Relaxed structures from a DFT study of the intrinsic stacking fault on (111) in a random diamond-cubic Si0.917Sn0.083 alloy

They can include metastable forms and reference structures, such as a clean host or a free molecule. Learned potentials proposed many of the starting structures, and made any amorphous part.

The alloy (Si132Sn12), relaxed in r2SCAN:
144
Lattice="11.7385 -6.7772 0 0 13.5544 0 1.9564 1.1295 19.2093" pbc="T T T"
Si 7.674 -2.129 0.258
Si 1.953 1.137 0.387
Si 9.773 1.119 0.405
Si 5.852 1.157 0.377
Si 7.848 4.433 0.387
Si 3.969 4.455 0.381
Si 11.755 4.479 0.392
Si 0.104 4.572 0.401
Si 9.828 7.739 0.445
Sn 5.9 7.93 0.418
Si 1.924 7.971 0.35
Si 3.854 11.354 0.402
Si 11.653 -2.349 2.728
Si 4.09 4.415 2.723
Si 1.97 8.1 2.687
Sn 7.756 -2.267 2.794
Si 1.956 1.139 2.772
Si 5.862 1.15 2.763
Si 9.803 1.151 2.795
Si 7.847 4.497 2.764
Si 11.742 4.537 2.77
Si 9.785 7.82 2.808
Si 3.883 11.333 2.787
Si 5.856 7.867 2.967
Sn 2.006 5.668 3.432
Si 11.755 2.309 3.529
Si 11.71 -4.564 3.581
Si 9.874 -1.089 3.603
Si 3.929 2.237 3.574
Si 7.814 2.258 3.561
Si 5.916 5.592 3.623
Si 9.781 5.6 3.56
Si 3.917 9.097 3.61
Si 1.944 12.444 3.567
Si 5.718 -1.027 3.655
Si 7.845 8.879 3.682
Si 7.695 2.33 5.937
Si 11.86 2.366 5.892
Si 9.76 5.639 5.939
Si 11.711 -4.577 5.991
Si 9.757 -1.282 5.97
Si 5.86 -1.107 6.021
Si 3.923 2.233 5.971
Si 5.9 5.636 6.02
Si 7.827 8.992 6.049
Si 3.944 9.098 5.998
Si 1.997 12.468 5.969
Sn 1.953 5.669 6.154
Si 11.752 4.583 6.599
Si 7.788 -2.298 6.792
Si 5.849 1.129 6.797
Sn 9.797 1.145 6.82
Si 1.966 1.157 6.754
Si 7.842 4.53 6.793
Si 5.848 7.901 6.777
Si 9.772 7.857 6.805
Si 3.939 11.324 6.796
Si 11.601 -2.394 6.89
Si 4.059 4.417 6.869
Si 1.994 8.12 6.879
Si 1.998 1.316 9.128
Sn 11.616 4.447 9.143
Si 7.841 -2.265 9.209
Si 5.895 1.134 9.188
Si 3.936 4.507 9.23
Si 7.786 4.51 9.191
Si 1.964 7.924 9.247
Si 5.848 7.896 9.161
Si 9.753 7.919 9.201
Si 4.087 11.219 9.17
Si 11.691 -2.268 9.265
Si 9.753 1.094 9.387
Si 1.951 5.642 9.946
Si 5.857 5.656 9.887
Si 11.73 -4.53 9.98
Si 5.931 -1.116 9.994
Si 9.753 -1.149 10.05
Si 3.981 2.282 9.998
Si 3.931 9.011 10.038
Si 7.78 9.028 9.959
Si 11.733 2.105 10.127
Si 7.806 2.277 10.056
Si 9.617 5.723 10.059
Sn 2.094 12.506 10.082
Si 11.872 -4.627 12.323
Si 1.886 5.663 12.318
Si 7.7 8.982 12.326
Si 5.872 -1.117 12.379
Si 9.762 -0.984 12.397
Si 3.95 2.193 12.364
Si 7.817 2.266 12.432
Sn 5.856 5.636 12.446
Si 9.821 5.663 12.414
Si 3.866 9.064 12.425
Si 11.747 2.287 12.464
Si 2.006 12.407 12.622
Si 2.019 3.378 12.99
Sn 9.787 -3.403 13.187
Si 7.801 0.034 13.201
Si 11.722 0.047 13.2
Si 9.777 3.405 13.2
Si 11.786 6.745 13.238
Si 3.727 6.832 13.217
Si 5.828 10.186 13.16
Si 3.946 -0.005 13.266
Si 5.855 3.233 13.285
Si 7.962 6.828 13.26
Si 1.949 10.157 13.27
Sn 1.958 3.345 15.538
Si 5.852 10.327 15.519
Si 3.952 0.01 15.637
Si 7.818 0.056 15.583
Si 11.676 0.05 15.575
Si 5.903 3.377 15.646
Si 9.809 3.386 15.574
Si 3.746 6.735 15.564
Si 7.992 6.726 15.603
Si 11.756 6.729 15.617
Si 1.959 10.141 15.642
Si 9.692 -3.414 15.733
Si 11.6 -2.189 16.257
Si 7.772 -2.177 16.367
Si 9.757 1.175 16.37
Si 7.887 4.488 16.369
Si 11.739 4.486 16.411
Si 1.89 7.892 16.449
Sn 5.86 7.92 16.359
Si 3.904 11.327 16.38
Si 1.966 0.971 16.462
Si 5.877 1.141 16.457
Si 4.012 4.566 16.453
Si 9.866 7.877 16.458
Si 7.721 -2.093 18.713
Si 7.853 4.509 18.747
Sn 11.72 -2.276 18.767
Si 2.003 1.062 18.83
Si 5.861 1.161 18.826
Si 9.759 1.22 18.753
Si 3.959 4.518 18.827
Si 11.762 4.482 18.804
Si 9.91 7.763 18.797
Si 1.945 7.933 18.831
Si 3.923 11.32 18.755
Si 5.743 7.829 18.903

The alloy (Si132Sn12), relaxed in r2SCAN:
144
Lattice="11.7385 -6.7772 0 0 13.5544 0 -1.9564 1.1295 19.2097" pbc="T T T"
Si 7.68 -2.128 0.259
Si 3.847 -2.203 0.399
Si 1.95 1.131 0.379
Si 9.785 1.119 0.376
Si 5.851 1.156 0.397
Si 7.856 4.435 0.397
Si 3.963 4.458 0.359
Si 0.101 4.578 0.411
Si 9.825 7.734 0.45
Sn 5.899 7.936 0.41
Si 1.916 7.977 0.374
Si 0.017 11.248 0.393
Si -0.089 4.444 2.741
Si 4.082 4.418 2.691
Si 1.954 8.107 2.722
Sn 7.768 -2.265 2.796
Si 3.869 -2.232 2.781
Si 1.949 1.131 2.76
Si 5.86 1.143 2.792
Si 9.823 1.151 2.753
Si 7.868 4.499 2.779
Si 9.788 7.817 2.814
Si 0.009 11.304 2.773
Si 5.851 7.877 2.956
Sn 2.012 5.668 3.437
Si 7.855 2.238 3.527
Si 1.935 -1.118 3.574
Si 5.707 -1.058 3.642
Si 9.871 -1.058 3.621
Si -0.024 2.221 3.566
Si 3.908 2.249 3.551
Si 5.907 5.597 3.58
Si 9.818 5.603 3.588
Si -0.006 9.092 3.58
Si 3.913 9.096 3.628
Si 7.843 8.877 3.679
Si 3.803 2.304 5.931
Si 7.975 2.305 5.889
Si 5.835 -1.267 5.989
Si 1.969 -1.118 5.978
Si 9.749 -1.119 6.009
Si -0.044 2.233 5.967
Si 5.902 5.623 5.96
Si 9.836 5.663 5.979
Si 7.838 8.993 6.047
Si 0.003 9.086 5.975
Si 3.911 9.072 6.023
Sn 1.952 5.674 6.158
Si 7.886 4.532 6.608
Si 7.808 -2.295 6.782
Si 1.92 1.141 6.773
Sn 5.894 1.137 6.829
Si 9.831 1.146 6.795
Si 5.853 7.883 6.796
Si 9.792 7.89 6.777
Si 0.028 11.312 6.775
Si 3.893 11.292 6.839
Si -0.164 4.422 6.86
Si 4.062 4.445 6.873
Si 1.942 8.109 6.865
Si 9.827 -5.477 9.14
Si 3.927 -2.259 9.241
Si 7.8 -2.242 9.194
Si 1.978 1.134 9.174
Si 9.796 1.109 9.197
Sn 7.705 4.438 9.15
Si -0.039 4.508 9.225
Si 3.891 4.492 9.24
Si 1.938 7.937 9.216
Si 5.826 7.927 9.197
Si 0.179 11.216 9.155
Si 5.838 1.097 9.392
Si 1.925 5.652 9.84
Si 7.815 -4.51 9.941
Si 2.011 -1.111 9.998
Si 5.858 -1.149 10.034
Si 9.76 -1.132 9.978
Si 0.064 2.282 9.995
Si -0.004 9.016 10.038
Si 3.876 9.041 10.001
Si 7.835 2.087 10.108
Si 3.889 2.262 10.076
Si 5.714 5.73 10.073
Sn 9.923 5.716 10.087
Si 9.702 -1.111 12.339
Si 7.958 8.942 12.295
Si 1.956 -1.115 12.382
Si 5.861 -0.987 12.388
Si 0.042 2.195 12.364
Si 3.903 2.256 12.444
Sn 1.936 5.63 12.412
Si 5.915 5.668 12.422
Si 3.796 8.986 12.357
Si -0.062 9.067 12.424
Si 7.844 2.28 12.452
Si 9.834 5.63 12.626
Si 9.845 -3.401 12.986
Sn 5.885 -3.398 13.199
Si 3.895 0.024 13.2
Si 7.807 0.049 13.214
Si 5.871 3.401 13.189
Si -0.183 6.832 13.21
Si 7.879 6.759 13.228
Si 1.909 10.186 13.157
Si 0.034 -0.003 13.271
Si 1.945 3.237 13.287
Si 9.77 3.382 13.277
Si 4.041 6.818 13.259
Sn 9.782 -3.437 15.535
Si 1.937 10.329 15.517
Si 0.039 0.011 15.642
Si 3.909 0.053 15.581
Si 7.763 0.051 15.586
Si 1.991 3.379 15.65
Si 5.9 3.384 15.567
Si 9.783 3.365 15.644
Si -0.161 6.734 15.557
Si 4.073 6.721 15.606
Si 7.845 6.736 15.608
Si 5.784 10.142 15.742
Si 7.691 -2.189 16.265
Si 3.859 -2.176 16.367
Si 9.722 1.113 16.443
Si 5.841 1.177 16.374
Si 3.979 4.483 16.374
Si 7.824 4.492 16.402
Sn 1.942 7.925 16.363
Si -0.012 11.326 16.38
Si 1.967 1.141 16.456
Si 0.093 4.565 16.45
Si 9.789 7.746 16.466
Si 5.95 7.875 16.455
Si 3.808 -2.088 18.714
Sn 7.811 -2.279 18.774
Si 1.949 1.16 18.827
Si 5.843 1.223 18.757
Si 9.779 1.154 18.821
Si 0.037 4.517 18.825
Si 3.945 4.506 18.756
Si 7.849 4.486 18.794
Si 5.994 7.761 18.796
Si 0.007 11.316 18.754
Si -1.915 14.611 18.833
Si 1.821 7.839 18.908

The alloy (Si132Sn12), relaxed in r2SCAN:
144
Lattice="11.7385 -6.7772 0 0 13.5544 0 0 -2.2591 19.2108" pbc="T T T"
Si 7.67 -2.128 0.276
Si 3.845 -2.204 0.393
Si 1.954 1.135 0.389
Si 9.779 1.133 0.389
Si 5.85 1.165 0.372
Si 7.853 4.434 0.394
Si 3.971 4.454 0.379
Si 0.111 4.569 0.382
Si 9.831 7.728 0.448
Sn 5.895 7.929 0.41
Si 1.917 7.979 0.368
Si 0.012 11.25 0.394
Si 11.667 -2.352 2.701
Si 4.093 4.41 2.722
Si 1.963 8.115 2.714
Si 9.792 -5.754 2.811
Sn 7.756 -2.267 2.819
Si 3.866 -2.225 2.774
Si 1.952 1.137 2.777
Si 5.853 1.163 2.753
Si 9.815 1.175 2.771
Si 7.857 4.496 2.777
Si 11.737 4.531 2.774
Si 5.85 7.86 2.956
Sn 2.011 5.67 3.411
Si 9.899 -1.066 3.543
Si 11.707 -4.561 3.578
Si 1.927 -1.117 3.565
Si 5.691 -1.015 3.617
Si 3.92 2.238 3.589
Si 7.817 2.252 3.556
Si 5.919 5.589 3.622
Si 9.795 5.588 3.6
Si 0.014 9.103 3.587
Si 3.927 9.1 3.62
Si 7.846 -4.703 3.66
Si 9.905 -1.066 5.9
Si 7.814 2.254 5.941
Si 7.839 -4.696 6.016
Si 11.697 -4.549 5.989
Si 1.932 -1.108 5.963
Si 5.7 -1.026 5.971
Si 3.92 2.24 5.995
Si 5.916 5.597 6.018
Si 9.784 5.61 5.995
Si 0.032 9.116 5.985
Si 3.942 9.095 6.013
Sn 1.996 5.663 6.127
Si 9.813 1.167 6.608
Si 9.793 -5.725 6.822
Si 3.866 -2.217 6.803
Sn 7.801 -2.241 6.785
Si 1.939 1.135 6.773
Si 5.866 1.156 6.8
Si 7.856 4.486 6.801
Si 5.851 7.854 6.822
Si 0.005 11.344 6.763
Si 11.631 -2.34 6.865
Si 4.07 4.421 6.863
Si 1.987 8.094 6.869
Si 0.041 11.482 9.132
Si 9.768 -5.646 9.221
Si 11.717 -2.304 9.237
Si 3.927 -2.249 9.191
Si 1.945 1.142 9.17
Si 5.822 1.128 9.195
Sn 9.66 1.051 9.152
Si 3.934 4.486 9.213
Si 7.802 4.537 9.2
Si 2.132 7.864 9.214
Si 5.883 7.892 9.231
Si 7.785 -2.296 9.361
Si 3.882 2.245 9.893
Si 7.812 -4.542 10.022
Si 11.732 -4.542 9.986
Si 2.016 -1.083 9.976
Si 5.846 -1.11 10.047
Si 1.966 5.611 9.994
Si 5.842 5.639 9.997
Si 9.777 5.65 9.965
Si 3.984 9.063 10.021
Si 9.768 -1.302 10.116
Si 7.66 2.338 10.057
Sn 0.122 9.126 10.105
Si 11.67 -4.513 12.346
Si 9.915 5.55 12.314
Si 7.817 -4.375 12.379
Si 1.994 -1.182 12.352
Si 5.863 -1.124 12.425
Sn 3.888 2.232 12.45
Si 7.863 2.277 12.414
Si 5.753 5.597 12.353
Si 1.902 5.673 12.395
Si 3.924 9.055 12.395
Si 9.79 -1.108 12.455
Si 0.043 9.025 12.637
Si 0.063 -0.016 13.006
Si 5.859 -3.353 13.2
Si 9.766 -3.343 13.206
Si 7.822 0.016 13.194
Si 1.771 3.448 13.217
Si 9.824 3.369 13.237
Si 3.865 6.796 13.155
Sn 7.838 6.771 13.198
Si 3.903 -0.163 13.29
Si 11.73 -0.01 13.259
Si 5.998 3.433 13.261
Si 1.99 10.171 13.261
Si 3.892 6.937 15.517
Si 5.869 -3.331 15.584
Si 9.719 -3.339 15.583
Sn 0 -0.047 15.552
Si 3.951 -0.015 15.648
Si 7.854 -0.003 15.57
Si 6.031 3.337 15.605
Si 9.797 3.349 15.614
Si 1.792 3.35 15.564
Si 0.002 6.752 15.631
Si 1.996 10.181 15.633
Si 7.738 6.755 15.741
Si 9.643 -5.578 16.271
Si 11.674 -2.272 16.448
Si 7.802 -2.212 16.379
Si 5.934 1.098 16.368
Si 9.782 1.102 16.397
Si 2.059 1.175 16.448
Sn 3.9 4.532 16.368
Si 1.943 7.939 16.372
Si 5.814 7.99 16.366
Si 3.922 -2.251 16.457
Si 7.905 4.488 16.459
Si 0.01 11.132 16.468
Si 5.763 -5.481 18.715
Si 5.901 1.124 18.745
Si 1.959 7.929 18.749
Sn 9.759 -5.669 18.782
Si 3.904 -2.23 18.826
Si 7.803 -2.167 18.763
Si 11.729 -2.231 18.829
Si 2.009 1.125 18.82
Si 9.804 1.1 18.788
Si 7.951 4.372 18.8
Si 0.048 11.222 18.835
Si 3.776 4.441 18.913

The alloy (Si132Sn12), relaxed in r2SCAN:
144
Lattice="11.7385 -6.7772 0 0 13.5544 0 -1.9564 1.1295 19.2076" pbc="T T T"
Si 7.675 -2.119 0.295
Si 3.839 -2.207 0.391
Si 1.956 1.128 0.398
Si 9.774 1.125 0.4
Si 5.846 1.156 0.381
Si 7.851 4.445 0.386
Si 3.97 4.45 0.391
Si 0.112 4.573 0.388
Si 9.825 7.742 0.449
Sn 5.9 7.936 0.437
Si 1.921 7.973 0.359
Si 0.012 11.248 0.41
Si -0.07 4.435 2.71
Si 4.091 4.406 2.731
Si 1.965 8.103 2.702
Sn 7.766 -2.247 2.837
Si 1.956 1.123 2.784
Si 5.847 1.144 2.768
Si 9.804 1.164 2.787
Si 7.858 4.513 2.763
Si 9.789 7.828 2.813
Si -0.005 11.303 2.792
Si 3.857 11.316 2.77
Si 5.86 7.876 2.989
Sn 2.014 5.67 3.428
Si 7.806 2.268 3.527
Si 9.906 -1.067 3.595
Si 5.678 -1.047 3.631
Si -0.016 2.22 3.565
Si 3.919 2.227 3.589
Si 5.919 5.595 3.612
Si 9.796 5.615 3.586
Si 0.009 9.079 3.565
Si 3.916 9.093 3.628
Si 1.928 12.423 3.58
Si 7.853 8.893 3.686
Si 9.911 -1.194 5.946
Si 0.007 2.204 5.949
Si 7.793 2.408 5.871
Si -0.006 9.062 5.931
Si 7.85 -4.517 6.031
Si 5.687 -1.186 5.966
Si 3.944 2.209 5.972
Si 5.911 5.645 5.983
Si 9.794 5.68 5.958
Si 3.898 9.072 6.006
Si 1.935 12.413 5.966
Sn 1.999 5.65 6.137
Si 9.779 3.426 6.579
Si 0.009 13.536 6.734
Si 9.838 -3.417 6.783
Si 3.851 -0.015 6.811
Sn 7.798 0.008 6.754
Si 1.973 3.194 6.821
Si 5.849 3.413 6.794
Si 7.842 6.775 6.758
Si 4.099 6.876 6.843
Si 1.93 10.171 6.796
Si 5.852 10.163 6.785
Si -0.105 6.885 6.863
Si 0.16 0.1 9.109
Sn 9.777 3.227 9.127
Si 7.684 6.858 9.121
Si 5.843 -3.365 9.2
Si 9.805 -3.388 9.182
Si 3.917 0.013 9.201
Si 1.985 3.355 9.181
Si 5.827 3.379 9.202
Si -0.004 6.756 9.223
Si 3.944 6.793 9.199
Si 1.974 10.167 9.199
Si 7.78 -0.046 9.324
Si 1.978 5.622 9.818
Si 7.804 -4.489 9.926
Si 1.99 -1.119 9.992
Si 5.825 -1.135 10.007
Si 9.773 -1.132 10.01
Si 0.052 2.288 9.975
Si 3.897 2.254 10.022
Si 5.855 5.641 10.007
Si 3.91 9.032 9.977
Si 7.665 2.171 10.082
Sn 9.798 5.792 10.066
Si 0.145 8.937 10.094
Si 7.955 8.942 12.301
Si 3.79 8.993 12.349
Si 1.949 -1.117 12.392
Si 9.715 -1.125 12.378
Si 5.841 -0.971 12.377
Si 0.04 2.196 12.361
Si 3.925 2.255 12.421
Si 7.806 2.297 12.444
Sn 1.946 5.624 12.403
Si 5.945 5.653 12.399
Si -0.043 9.053 12.468
Si 9.818 5.638 12.617
Si 9.844 -3.412 13.02
Sn 5.88 -3.385 13.195
Si 3.886 0.031 13.21
Si 7.799 0.056 13.198
Si 5.862 3.409 13.223
Si -0.169 6.819 13.245
Si 4.06 6.816 13.226
Si 7.876 6.763 13.248
Si 1.916 10.188 13.191
Si 0.023 -0.002 13.262
Si 1.957 3.228 13.269
Si 9.758 3.383 13.251
Si 1.945 10.33 15.545
Sn 9.78 -3.44 15.564
Si 0.032 0.009 15.634
Si 3.907 0.056 15.591
Si 7.759 0.059 15.575
Si 1.998 3.374 15.636
Si 5.893 3.388 15.591
Si 9.777 3.365 15.626
Si -0.152 6.728 15.586
Si 4.084 6.719 15.58
Si 7.842 6.739 15.624
Si 5.784 10.151 15.739
Si 7.688 -2.18 16.267
Si 3.866 -2.172 16.384
Si 9.718 1.117 16.442
Si 5.842 1.177 16.382
Si 3.974 4.489 16.375
Si 7.826 4.491 16.41
Sn 1.961 7.917 16.372
Si -0.018 11.324 16.374
Si 1.961 1.139 16.451
Si 0.106 4.554 16.457
Si 9.791 7.741 16.482
Si 5.947 7.883 16.451
Si 3.815 -2.088 18.732
Si -0.003 11.316 18.748
Sn 7.802 -2.269 18.779
Si 1.945 1.156 18.821
Si 5.845 1.221 18.763
Si 9.772 1.158 18.824
Si 0.053 4.508 18.829
Si 3.942 4.511 18.753
Si 7.848 4.487 18.801
Si 5.991 7.771 18.792
Si -1.911 14.61 18.848
Si 1.834 7.828 18.919

The alloy (Si132Sn12), relaxed in r2SCAN:
144
Lattice="11.7385 -6.7772 0 0 13.5544 0 0 -2.2591 19.2085" pbc="T T T"
Si 7.673 -2.128 0.287
Si 3.837 -2.209 0.396
Si 1.956 1.13 0.391
Si 9.777 1.123 0.4
Si 5.845 1.155 0.382
Si 7.851 4.446 0.387
Si 3.978 4.451 0.395
Si 0.112 4.569 0.396
Si 9.828 7.746 0.443
Sn 5.904 7.932 0.425
Si 1.916 7.976 0.366
Si 0.01 11.244 0.41
Si 11.67 -2.349 2.719
Si 4.104 4.406 2.738
Si 1.96 8.105 2.708
Si 9.792 -5.724 2.804
Sn 7.766 -2.261 2.829
Si 3.854 -2.24 2.775
Si 1.954 1.126 2.777
Si 5.844 1.144 2.766
Si 9.807 1.162 2.786
Si 7.856 4.513 2.767
Si 11.731 4.52 2.795
Si 5.866 7.871 2.975
Sn 2.021 5.669 3.415
Si 7.807 2.263 3.518
Si 11.722 -4.564 3.575
Si 1.92 -1.124 3.574
Si 9.901 -1.071 3.585
Si 5.685 -1.049 3.617
Si 3.915 2.228 3.593
Si 5.925 5.604 3.633
Si 9.794 5.623 3.575
Si 0.006 9.076 3.589
Si 3.923 9.084 3.615
Si 7.855 -4.673 3.689
Si 5.699 -1.188 5.948
Si 9.905 -1.199 5.932
Si 7.796 2.4 5.858
Si 9.788 5.693 5.942
Si 11.737 -4.581 5.966
Si 7.851 -4.531 6.036
Si 1.926 -1.132 5.955
Si 3.935 2.211 5.98
Si 11.733 2.279 5.967
Si 5.918 5.66 6.016
Si 3.911 9.061 5.988
Sn 2.009 5.647 6.119
Si 9.768 3.443 6.56
Si 11.731 -6.805 6.765
Si 5.859 -3.394 6.76
Si 9.826 -3.414 6.778
Si 3.857 -0.03 6.784
Sn 7.802 0.005 6.767
Si 1.956 3.205 6.83
Si 5.859 3.412 6.77
Si 7.858 6.776 6.823
Si 1.962 10.179 6.757
Si 11.639 0.071 6.856
Si 4.084 6.878 6.873
Sn 9.646 3.435 9.103
Si 2.136 10.244 9.128
Si 5.892 -3.363 9.165
Si 9.781 -3.387 9.173
Si 11.729 -0.168 9.198
Si 0.022 0.026 9.169
Si 3.924 0 9.165
Si 1.945 3.337 9.194
Si 5.816 3.376 9.161
Si 3.938 6.803 9.239
Si 7.794 6.827 9.227
Si 7.794 -0.036 9.345
Si 3.89 2.24 9.874
Si 7.818 -4.464 9.957
Si 11.723 -4.504 9.969
Si 9.766 -1.167 10.046
Si 1.997 -1.107 9.969
Si 5.832 -1.15 10.026
Si 1.98 5.587 9.978
Si 5.857 5.62 9.989
Si 9.777 5.809 10.002
Si 3.989 9.065 9.999
Si 7.65 2.193 10.079
Sn 0.141 8.982 10.092
Si 11.664 -4.506 12.348
Si 7.813 -4.34 12.342
Si 9.917 5.58 12.346
Si 1.993 -1.188 12.359
Si 5.863 -1.138 12.424
Si 9.79 -1.098 12.428
Sn 3.9 2.238 12.445
Si 7.868 2.268 12.44
Si 5.752 5.591 12.359
Si 1.896 5.667 12.399
Si 3.917 9.058 12.393
Si 0.047 9.008 12.638
Si 0.074 -0.005 13.032
Si 5.854 -3.358 13.208
Si 9.762 -3.329 13.194
Si 7.823 0.006 13.21
Si 1.774 3.444 13.223
Si 9.834 3.372 13.232
Si 3.861 6.793 13.158
Sn 7.828 6.803 13.193
Si 3.906 -0.164 13.284
Si 11.724 -0.018 13.271
Si 6.005 3.433 13.275
Si 1.985 10.166 13.265
Si 3.89 6.936 15.522
Si 5.869 -3.335 15.589
Si 9.717 -3.329 15.573
Sn 0.008 -0.042 15.574
Si 3.953 -0.015 15.646
Si 7.855 -0.011 15.582
Si 11.737 -0.033 15.64
Si 1.797 3.348 15.571
Si 6.033 3.334 15.615
Si 9.802 3.348 15.612
Si 1.991 10.177 15.636
Si 7.734 6.77 15.737
Si 9.644 -5.566 16.262
Si 7.8 -2.215 16.387
Si 5.935 1.095 16.375
Si 9.782 1.101 16.405
Sn 3.903 4.533 16.379
Si 7.909 4.498 16.447
Si 1.938 7.937 16.374
Si 5.81 7.992 16.377
Si 3.921 -2.252 16.453
Si 11.673 -2.277 16.451
Si 2.068 1.179 16.462
Si 0.009 11.132 16.478
Si 5.763 -5.479 18.725
Si 1.954 7.928 18.748
Sn 9.761 -5.655 18.772
Si 3.902 -2.234 18.823
Si 7.801 -2.171 18.769
Si 11.729 -2.235 18.831
Si 2.013 1.127 18.834
Si 5.902 1.12 18.753
Si 9.802 1.097 18.8
Si 7.954 4.384 18.787
Si 0.045 11.22 18.846
Si 3.783 4.442 18.926

The alloy (Si132Sn12), relaxed in r2SCAN:
144
Lattice="11.7385 -6.7772 0 0 13.5544 0 1.9564 1.1295 19.2093" pbc="T T T"
Si 7.679 -2.121 0.281
Si 1.954 1.13 0.403
Si 9.775 1.121 0.396
Si 5.848 1.157 0.377
Si 7.849 4.443 0.383
Si 3.975 4.452 0.389
Si 11.753 4.471 0.406
Si 0.108 4.572 0.394
Si 9.828 7.747 0.448
Sn 5.903 7.933 0.43
Si 1.919 7.974 0.365
Si 3.837 11.348 0.4
Si 11.666 -2.344 2.716
Si 4.099 4.411 2.731
Si 1.961 8.102 2.707
Sn 7.774 -2.252 2.824
Si 1.952 1.123 2.79
Si 5.85 1.147 2.767
Si 9.805 1.158 2.781
Si 7.853 4.51 2.757
Si 11.737 4.523 2.789
Si 9.793 7.832 2.812
Si 3.854 11.318 2.778
Si 5.867 7.874 2.98
Sn 2.015 5.666 3.424
Si 7.814 2.266 3.526
Si 11.721 -4.554 3.58
Si 9.905 -1.068 3.602
Si 5.689 -1.049 3.615
Si 3.916 2.232 3.582
Si 11.739 2.3 3.569
Si 5.923 5.601 3.625
Si 9.792 5.612 3.557
Si 3.921 9.087 3.611
Si 1.922 12.425 3.601
Si 7.856 8.892 3.688
Si 5.7 -1.192 5.946
Si 11.721 2.278 5.938
Si 7.807 2.405 5.871
Si 9.783 5.675 5.915
Si 11.737 -4.567 5.971
Si 9.907 -1.194 5.955
Si 3.939 2.214 5.962
Si 5.915 5.653 6.003
Si 7.851 9.034 6.036
Si 3.902 9.061 5.98
Si 1.923 12.411 5.996
Sn 1.995 5.642 6.133
Si 9.78 3.442 6.604
Si 11.704 6.755 6.728
Si 9.824 -3.409 6.81
Si 3.87 -0.015 6.778
Sn 7.797 0.009 6.765
Si 1.972 3.195 6.844
Si 5.858 3.403 6.765
Si 7.867 6.773 6.775
Si 4.081 6.879 6.849
Si 1.938 10.141 6.769
Si 5.847 10.156 6.764
Si 11.635 0.098 6.87
Si 4.038 0.065 9.143
Si 11.619 6.875 9.103
Si 2.002 9.997 9.148
Si 9.766 -3.356 9.22
Si 11.728 -0.028 9.232
Si 1.969 3.338 9.215
Si 5.855 3.379 9.156
Sn 9.783 3.39 9.177
Si 3.953 6.78 9.208
Si 7.803 6.809 9.159
Si 5.849 10.179 9.173
Si 7.816 -0.016 9.339
Si 1.969 5.627 9.928
Si 5.889 5.628 9.875
Si 7.785 9.048 9.945
Si 11.721 -4.496 9.96
Si 5.875 -1.145 10.014
Si 9.782 -1.109 10.037
Si 3.947 2.264 9.984
Si 9.75 5.814 10.035
Si 3.955 9.004 10.022
Sn 1.946 12.416 10.021
Si 7.69 2.208 10.089
Si 11.862 2.162 10.065
Si 11.867 -4.616 12.325
Si 1.894 5.657 12.32
Si 7.696 8.994 12.329
Si 5.853 -1.126 12.405
Si 9.777 -0.966 12.4
Si 3.959 2.196 12.368
Si 11.764 2.294 12.434
Sn 5.863 5.623 12.445
Si 9.851 5.69 12.412
Si 3.854 9.066 12.428
Si 7.816 2.263 12.462
Si 1.982 12.398 12.594
Si 2.024 3.376 13.006
Sn 9.785 -3.387 13.196
Si 7.8 0.027 13.215
Si 11.735 0.059 13.198
Si 9.791 3.416 13.184
Si 3.734 6.831 13.218
Si 7.969 6.833 13.248
Si 5.819 10.179 13.181
Si 3.923 -0.009 13.256
Si 5.857 3.23 13.308
Si 11.796 6.762 13.258
Si 1.944 10.162 13.279
Si 5.852 10.322 15.538
Si 3.937 0.007 15.631
Si 7.818 0.051 15.593
Si 11.681 0.06 15.574
Sn 1.958 3.344 15.554
Si 9.816 3.389 15.564
Si 3.752 6.733 15.568
Si 7.994 6.727 15.596
Si 11.762 6.737 15.631
Si 1.957 10.143 15.646
Si 9.691 -3.405 15.741
Si 5.903 3.376 15.661
Si 11.599 -2.181 16.257
Si 7.77 -2.176 16.386
Si 9.756 1.178 16.369
Si 7.892 4.487 16.366
Si 11.738 4.49 16.413
Si 1.895 7.894 16.45
Sn 5.862 7.915 16.376
Si 3.897 11.325 16.381
Si 1.966 0.971 16.483
Si 5.869 1.134 16.455
Si 4.012 4.564 16.465
Si 9.864 7.883 16.455
Si 7.722 -2.089 18.734
Si 7.857 4.51 18.745
Sn 11.717 -2.27 18.767
Si 5.854 1.155 18.826
Si 9.757 1.222 18.754
Si 3.962 4.513 18.838
Si 11.759 4.484 18.805
Si 9.909 7.771 18.794
Si 1.947 7.933 18.83
Si 3.913 11.315 18.753
Si 2.002 14.613 18.849
Si 5.742 7.829 18.923
